Relaxed structures: F-43m AlSb(110) on R-3m RbTmO2(10-14)

3 cells of AlSb(110) on 3 of RbTmO2(10-14), with [1-1-2] along [20-2-1]; the film is strained by +0.1% and −4.4% in the plane and +1.4% along its normal. The learned potential PET-MAD placed the film on the substrate, for up to three pairs of terminations. DFT then relaxed up to 6 Å on each side of the interface, with the rest of the substrate held and the rest of the film rigid, and the same atoms of each slab alone.

The interface (33 Al, 48 O, 24 Rb, 33 Sb and 24 Tm atoms), relaxed in r2SCAN+rVV10:
162
Lattice="0 7.5617 0 -10.2098 0 0 0 0 57.6" pbc="T T F"
Rb -8.501 4.292 6.87
Rb -5.098 4.292 6.87
Rb -1.694 4.292 6.87
O -6.809 6.624 7.184
O -3.406 6.624 7.184
O -0.003 6.624 7.184
Tm -8.509 0.462 7.459
Tm -5.106 0.462 7.459
Tm -1.703 0.462 7.459
O -6.808 2.032 7.568
O -3.405 2.032 7.568
O -0.001 2.032 7.568
O -8.509 0.632 9.644
O -5.105 0.632 9.644
O -1.702 0.632 9.644
Tm -6.807 2.183 9.852
Tm -3.404 2.183 9.852
Tm -0.001 2.183 9.852
Rb -10.207 5.848 9.853
Rb -6.804 5.848 9.853
Rb -3.401 5.848 9.853
O -8.509 3.636 10.14
O -5.106 3.636 10.14
O -1.703 3.636 10.14
O -6.806 2.214 12.206
O -3.403 2.214 12.206
O 0 2.214 12.206
Tm -8.508 3.684 12.461
Tm -5.105 3.684 12.461
Tm -1.702 3.684 12.461
Rb -8.508 7.465 12.461
Rb -5.105 7.465 12.461
Rb -1.702 7.465 12.461
O -6.806 5.154 12.717
O -3.403 5.154 12.717
O 0 5.154 12.717
O -8.508 3.746 14.724
O -5.105 3.746 14.724
O -1.702 3.746 14.724
Rb -6.806 1.435 14.979
Rb -3.403 1.435 14.979
Rb 0 1.435 14.979
Tm -6.806 5.216 14.979
Tm -3.403 5.216 14.979
Tm 0 5.216 14.979
O -8.508 6.686 15.235
O -5.105 6.686 15.235
O -1.702 6.686 15.235
O -6.806 5.277 17.242
O -3.403 5.277 17.242
O 0 5.277 17.242
Rb -8.508 2.967 17.497
Rb -5.105 2.967 17.497
Rb -1.702 2.967 17.497
Tm -8.508 6.748 17.497
Tm -5.105 6.748 17.497
Tm -1.702 6.748 17.497
O -6.806 0.656 17.753
O -3.403 0.656 17.753
O 0 0.656 17.753
O -8.508 6.809 19.76
O -5.105 6.809 19.76
O -1.702 6.809 19.76
Tm -6.806 0.718 20.016
Tm -3.403 0.718 20.016
Tm 0 0.718 20.016
Rb -6.806 4.498 20.016
Rb -3.403 4.498 20.016
Rb 0 4.498 20.016
O -8.508 2.188 20.271
O -5.105 2.188 20.271
O -1.702 2.188 20.271
O -10.205 0.772 22.277
O -6.806 0.776 22.282
O -3.403 0.791 22.264
Tm -8.513 2.235 22.549
Tm -5.093 2.198 22.535
Tm -1.706 2.212 22.532
Rb -5.08 6.081 22.524
Rb -8.493 6.111 22.59
Rb -1.727 6.073 22.565
O -6.822 3.72 22.829
O -3.402 3.69 22.778
O -10.189 3.738 22.872
O -8.504 2.318 24.723
O -1.702 2.291 24.742
O -5.102 2.309 24.817
Tm -3.4 3.864 24.919
Tm -6.732 3.706 24.98
O -5.15 5.177 24.993
Tm -0.086 3.682 25.055
O -1.659 5.171 25.115
Rb -0.07 0.061 25.226
Rb -6.723 0.11 25.369
Rb -3.39 0.032 25.711
O -8.456 4.799 26.201
Al -8.06 5.227 27.858
Sb -1.887 2.79 28.095
Sb -5.337 5.359 28.073
Sb -8.71 0.25 28.26
Al -4.376 3.081 28.852
Al -0.952 0.498 28.983
Sb -8.777 3.999 30.271
Al -8.084 1.447 30.519
Sb -5.453 1.376 30.541
Al -1.179 3.893 30.46
Al -4.763 6.352 30.472
Sb -2.127 6.382 30.59
Al -8.103 5.143 32.624
Sb -8.84 0.144 32.711
Al -1.249 0.14 32.741
Al -4.64 2.662 32.733
Sb -2.018 2.68 32.687
Sb -5.483 5.176 32.735
Al -8.067 1.396 34.915
Sb -5.454 1.406 34.915
Sb -8.857 3.927 34.915
Al -1.26 3.917 34.915
Al -4.663 6.437 34.915
Sb -2.051 6.447 34.915
Sb -8.857 0.146 37.125
Al -1.26 0.136 37.124
Al -4.663 2.656 37.124
Sb -2.051 2.666 37.125
Al -8.067 5.177 37.124
Sb -5.454 5.187 37.125
Al -8.067 1.396 39.334
Sb -5.454 1.406 39.334
Sb -8.857 3.927 39.334
Al -1.26 3.917 39.334
Al -4.663 6.437 39.334
Sb -2.051 6.447 39.334
Sb -8.857 0.146 41.544
Al -1.26 0.136 41.543
Al -4.663 2.656 41.543
Sb -2.051 2.666 41.544
Al -8.067 5.177 41.543
Sb -5.454 5.187 41.544
Al -8.067 1.396 43.753
Sb -5.454 1.406 43.753
Sb -8.857 3.927 43.753
Al -1.26 3.917 43.753
Al -4.663 6.437 43.753
Sb -2.051 6.447 43.753
Al -1.254 0.157 45.93
Al -4.657 2.677 45.93
Al -8.06 5.198 45.93
Sb -8.844 0.173 45.987
Sb -2.037 2.693 45.987
Sb -5.44 5.214 45.987
Sb -5.463 1.402 48.113
Sb -8.866 3.923 48.113
Sb -2.06 6.443 48.113
Al -8.089 1.378 48.275
Al -1.283 3.899 48.275
Al -4.686 6.419 48.275
Al -0.952 0.549 49.807
Al -4.355 3.069 49.807
Al -7.759 5.59 49.807
Sb -8.711 0.319 50.651
Sb -1.905 2.839 50.651
Sb -5.308 5.36 50.651

The strained slab of F-43m AlSb(110) alone (33 Al and 33 Sb atoms), relaxed in r2SCAN+rVV10:
66
Lattice="0 7.5617 0 -10.2098 0 0 0 0 35.84" pbc="T T F"
Sb -8.688 0.329 6.603
Sb -1.881 2.85 6.602
Sb -5.285 5.37 6.602
Al -0.928 0.559 7.448
Al -4.332 3.08 7.448
Al -7.735 5.6 7.448
Al -8.066 1.389 8.979
Al -1.259 3.909 8.979
Al -4.663 6.43 8.979
Sb -5.439 1.413 9.141
Sb -8.843 3.933 9.141
Sb -2.036 6.454 9.141
Sb -8.82 0.183 11.267
Al -1.23 0.167 11.325
Al -4.633 2.688 11.325
Sb -2.013 2.704 11.267
Al -8.037 5.208 11.325
Sb -5.416 5.224 11.267
Al -8.043 1.406 13.501
Sb -5.43 1.416 13.501
Sb -8.834 3.937 13.501
Al -1.236 3.927 13.501
Al -4.64 6.448 13.501
Sb -2.027 6.458 13.501
Al -1.236 0.146 15.71
Sb -8.834 0.156 15.711
Al -4.64 2.667 15.71
Sb -2.027 2.677 15.711
Al -8.043 5.187 15.71
Sb -5.43 5.197 15.711
Al -8.043 1.406 17.92
Sb -5.43 1.416 17.92
Sb -8.834 3.937 17.92
Al -1.236 3.927 17.92
Al -4.64 6.448 17.92
Sb -2.027 6.458 17.92
Al -1.236 0.146 20.13
Sb -8.834 0.156 20.13
Al -4.64 2.667 20.13
Sb -2.027 2.677 20.13
Al -8.043 5.187 20.13
Sb -5.43 5.197 20.13
Al -8.043 1.406 22.339
Sb -5.43 1.416 22.34
Sb -8.834 3.937 22.34
Al -1.236 3.927 22.339
Al -4.64 6.448 22.339
Sb -2.027 6.458 22.34
Al -1.23 0.167 24.516
Al -4.633 2.688 24.516
Al -8.037 5.208 24.516
Sb -8.82 0.183 24.573
Sb -2.013 2.704 24.573
Sb -5.417 5.224 24.573
Sb -5.439 1.413 26.699
Sb -8.843 3.933 26.699
Sb -2.036 6.454 26.699
Al -8.066 1.389 26.861
Al -1.259 3.909 26.861
Al -4.662 6.43 26.861
Al -0.928 0.559 28.393
Al -4.332 3.079 28.393
Al -7.735 5.6 28.393
Sb -8.688 0.329 29.238
Sb -1.881 2.85 29.238
Sb -5.284 5.37 29.238
